Relaxed surfaces of BiPdTe (P213)

Miller indices refer to the conventional cell with roughly a = 6.7 Å. A slab's termination, or an adsorbate's site, needn't be the most stable one. Unless it was free, the lattice is the bulk crystal's, which may come from another functional.

A (100) slab (8 Bi, 8 Pd and 8 Te atoms), relaxed in r2SCAN:
24
Lattice="6.7243 0 0 0 6.7243 0 0 0 26.3024" pbc="T T F"
Te 6.056 0.842 7.274
Bi 2.837 6.113 7.314
Pd 1.745 1.709 8.265
Pd 5.185 5.217 8.355
Te 0.968 4.28 8.8
Bi 4.284 2.587 8.88
Bi 0.647 0.796 10.629
Te 4.038 5.936 10.683
Pd 4.874 1.673 11.501
Pd 1.56 5.023 11.454
Te 2.384 2.528 12.329
Bi 5.773 4.187 12.327
Te 5.747 0.834 13.973
Bi 2.411 5.9 13.975
Pd 1.512 1.689 14.802
Pd 4.922 5.064 14.849
Te 0.676 4.151 15.619
Bi 4.009 2.566 15.673
Bi 0.922 0.776 17.423
Te 4.33 5.807 17.503
Pd 1.823 4.869 17.947
Pd 5.107 1.653 18.037
Te 2.694 2.52 19.028
Bi 6.199 3.974 18.989

A (201) slab (16 Bi, 16 Pd and 16 Te atoms), relaxed in r2SCAN:
48
Lattice="6.7243 0 0 0 15.036 0 0 0 26.4678" pbc="T T F"
Te 2.208 1.259 8.123
Te 3.952 4.923 8.388
Bi 3.237 12.604 8.497
Te 6.483 13.544 8.514
Bi 4.37 8.762 8.574
Pd 4.495 0.166 8.717
Pd 1.535 3.752 8.89
Te 1.361 9.85 8.905
Bi 0.526 6.329 9.069
Bi 5.719 2.656 9.16
Pd 5.532 11.125 9.244
Pd 1.809 14.353 10.171
Pd 4.829 6.724 10.351
Bi 2.554 3.416 11.381
Te 2.32 7.062 11.366
Te 4.036 10.966 11.397
Bi 4.231 14.817 11.39
Pd 1.604 9.714 11.654
Pd 5.081 2.361 11.834
Bi 0.697 12.396 11.842
Te 0.863 1.066 12.054
Bi 5.762 8.66 12.123
Te 5.794 4.932 12.23
Pd 4.966 12.792 13.184
Pd 1.604 5.251 13.284
Te 2.432 13.111 14.238
Bi 2.4 9.383 14.345
Te 4.225 1.941 14.413
Pd 1.719 0.646 14.633
Bi 4.059 5.647 14.626
Pd 4.966 8.329 14.814
Bi 0.869 3.226 15.078
Te 0.674 7.077 15.071
Te 5.682 10.982 15.101
Bi 5.916 14.628 15.087
Pd 1.467 11.319 16.117
Pd 5.171 3.69 16.297
Pd 2.169 6.918 17.224
Bi 2.357 0.352 17.308
Bi 3.888 11.714 17.399
Te 4.723 8.193 17.563
Pd 4.897 14.291 17.578
Pd 1.133 2.842 17.75
Bi 1.008 9.281 17.893
Te 3.12 4.499 17.954
Bi 6.6 5.44 17.971
Te 0.59 13.121 18.08
Te 5.57 1.748 18.345

A (211) slab (32 Bi, 32 Pd and 32 Te atoms), relaxed in r2SCAN with the first 40 atoms held:
96
Lattice="11.6469 0 0 0 19.0192 0 0 0 25.4408" pbc="T T F"
Bi 3.419 5.996 10.711
Te 6.306 8.327 10.677
Bi 3.419 15.506 10.711
Te 6.306 17.836 10.677
Bi 11.183 4.755 11.306
Pd 0.957 7.166 11.348
Bi 11.183 14.264 11.306
Pd 0.957 16.675 11.348
Te 2.424 0 11.374
Pd 1.011 2.377 11.367
Bi 5.273 2.377 11.367
Te 8.257 2.377 11.367
Te 2.424 9.51 11.374
Pd 1.011 11.887 11.367
Bi 5.273 11.887 11.367
Te 8.257 11.887 11.367
Te 10.189 8.315 12.05
Te 10.189 17.825 12.05
Bi 7.301 5.891 12.084
Bi 7.301 15.4 12.084
Pd 4.839 9.476 12.72
Pd 4.839 18.986 12.72
Pd 4.839 4.755 12.778
Pd 4.839 14.264 12.778
Te 2.424 3.572 13.423
Te 2.424 13.081 13.423
Bi 11.183 1.242 13.456
Bi 11.183 10.751 13.456
Bi 7.301 0 14.051
Pd 8.722 2.411 14.093
Te 10.189 4.755 14.119
Bi 1.391 7.132 14.112
Te 4.375 7.132 14.112
Pd 8.776 7.132 14.112
Bi 7.301 9.51 14.051
Pd 8.722 11.92 14.093
Te 10.189 14.264 14.119
Bi 1.391 16.642 14.112
Te 4.375 16.642 14.112
Pd 8.776 16.642 14.112
Te 9.239 3.429 7.571
Te 9.258 12.895 7.597
Pd 1.088 18.557 7.778
Bi 7.372 1.11 7.978
Bi 7.37 10.595 7.966
Te 6.212 4.788 8.488
Te 6.206 14.27 8.493
Te 0.335 6.659 8.618
Bi 9.089 7.127 8.606
Bi 3.598 9.465 8.618
Te 0.294 16.23 8.6
Bi 9.028 16.647 8.636
Bi 3.606 18.985 8.583
Pd 5.001 2.375 8.701
Pd 11.575 3.804 8.709
Pd 5.001 11.851 8.71
Pd 4.994 7.119 8.84
Pd 11.548 13.105 8.79
Pd 4.991 16.609 8.833
Te 2.54 3.537 9.236
Te 2.54 13.055 9.208
Bi 11.197 1.133 9.253
Bi 11.269 10.476 9.317
Pd 8.615 4.727 9.963
Pd 8.612 14.234 9.964
Pd 8.718 0.003 10.112
Pd 8.735 9.502 10.098
Bi 3.401 1.118 14.789
Te 6.387 3.742 14.846
Bi 3.395 10.623 14.809
Te 6.355 13.195 14.836
Pd 1.021 4.71 15.399
Pd 1.014 14.241 15.402
Pd 0.964 9.518 15.543
Pd 0.987 18.995 15.519
Te 10.329 8.135 16.215
Bi 7.184 15.743 16.178
Bi 7.109 6.396 16.263
Te 10.168 17.871 16.257
Pd 4.852 2.516 16.544
Pd 4.822 11.983 16.606
Bi 9.228 1.636 16.661
Pd 4.509 7.312 16.7
Pd 8.018 9.262 16.657
Pd 4.668 16.806 16.668
Bi 9.052 11.78 16.774
Te 6.126 0.141 16.876
Te 0.502 2.354 16.857
Te 0.378 11.878 16.857
Bi 3.354 4.784 16.977
Bi 3.368 14.353 17.033
Te 5.629 9.66 17.547
Te 2.349 17.841 17.626
Bi 0.332 5.96 17.688
Te 2.175 8.261 17.682
Bi 0.665 15.428 17.835
